Relaxed crystal structures

CaO2H2 (P-3m1), relaxed in PBE:
{"group": "P-3m1", "cell": {"a": 3.623, "c": 5.004}, "sites": [["Ca", "1a", 0, 0, 0], ["O", "2d", "1/3", "2/3", 0.2286], ["H", "2d", "1/3", "2/3", 0.4225]]}

CaO2H2 (Pnma), relaxed in PBE:
{"group": "Pnma", "cell": {"a": 6.287, "b": 3.621, "c": 10.504}, "sites": [["Ca", "4c", 0.2494, 0.25, 0.0035], ["O", "4c", 0.086, 0.25, 0.3932], ["O", "4c", -0.0802, 0.25, 0.8894], ["H", "4c", 0.0914, 0.25, 0.301], ["H", "4c", 0.9388, 0.25, 0.7979]]}

CaO2H2 (Pnma), relaxed in PBE:
{"group": "Pnma", "cell": {"a": 10.617, "b": 3.627, "c": 5.685}, "sites": [["Ca", "4c", 0.1427, 0.25, 0.0839], ["O", "4c", 0.2265, 0.25, 0.4695], ["O", "4c", -0.0058, 0.25, 0.7798], ["H", "4c", 0.1541, 0.25, 0.5765], ["H", "4c", 0.9662, 0.25, 0.6173]]}

CaO2H2 (P21/c), relaxed in PBE:
{"group": "P2_1/c", "cell": {"a": 5.529, "b": 6.134, "c": 6.087, "beta": 105.87}, "sites": [["Ca", "4e", 0.3103, 0.0756, 0.1805], ["O", "4e", 0.061, 0.3746, 0.2758], ["O", "4e", 0.4157, 0.7547, 0.501], ["H", "4e", 0.1193, 0.4985, 0.204], ["H", "4e", 0.2362, 0.7811, 0.4242]]}

CaO2H2 (Pmn21), relaxed in PBE:
{"group": "Pmn2_1", "cell": {"a": 3.521, "b": 8.3, "c": 4.941}, "sites": [["Ca", "2a", 0, 0.6554, 0], ["O", "2a", 0, 0.2159, 0.7123], ["O", "2a", 0, 0.4043, 0.1961], ["H", "2a", 0, 0.112, 0.8004], ["H", "2a", 0, 0.3329, 0.0352]]}

CaO2H2 (Pmmn), relaxed in PBE:
{"group": "Pmmn", "origin": 2, "cell": {"a": 3.828, "b": 3.404, "c": 8.677}, "sites": [["Ca", "2a", 0.25, 0.25, 0.6606], ["O", "2b", 0.25, 0.75, 0.8357], ["O", "2a", 0.25, 0.25, 0.3906], ["H", "2b", 0.25, 0.75, -0.0529], ["H", "2a", 0.25, 0.25, 0.2773]]}

CaO2H2 (P63mc), relaxed in PBE:
{"group": "P6_3mc", "cell": {"a": 4.051, "c": 7.319}, "sites": [["Ca", "2b", "1/3", "2/3", 0], ["O", "2b", "1/3", "2/3", 0.6767], ["O", "2a", 0, 0, 0.931], ["H", "2b", "1/3", "2/3", 0.5447], ["H", "2a", 0, 0, 0.798]]}

CaO·H2O (Pmmn), relaxed in PBE:
{"group": "Pmmn", "origin": 2, "cell": {"a": 3.893, "b": 4.727, "c": 5.434}, "sites": [["Ca", "2a", 0.25, 0.25, 0.1543], ["O", "2b", 0.25, 0.75, 0.0851], ["O", "2a", 0.25, 0.25, 0.5872], ["H", "4f", 0.4599, 0.25, 0.7017]]}

CaO·H2O (Pnma), relaxed in PBE:
{"group": "Pnma", "cell": {"a": 7.815, "b": 3.745, "c": 6.427}, "sites": [["Ca", "4c", 0.3064, 0.25, 0.4583], ["O", "4c", 0.1159, 0.25, 0.1709], ["O", "4c", 0.9298, 0.75, 0.3133], ["H", "8d", 0.0103, 0.5335, 0.2749]]}

CaO2H2 (Pnma), relaxed in PBE:
{"group": "Pnma", "cell": {"a": 10.438, "b": 3.647, "c": 5.832}, "sites": [["Ca", "4c", 0.1495, 0.25, 0.0587], ["O", "4c", 0.3357, 0.25, 0.8325], ["O", "4c", 0.4267, 0.25, 0.3345], ["H", "4c", 0.4047, 0.25, 0.1722], ["H", "4c", 0.4283, 0.25, 0.8504]]}

CaO·H2O (Pnma), relaxed in PBE:
{"group": "Pnma", "cell": {"a": 6.409, "b": 3.532, "c": 8.304}, "sites": [["Ca", "4c", 0.2616, 0.25, 0.5004], ["O", "4c", 0.0771, 0.25, 0.1435], ["O", "4c", 1.0663, 0.75, 0.3523], ["H", "8d", 0.0636, 0.5136, 0.2575]]}
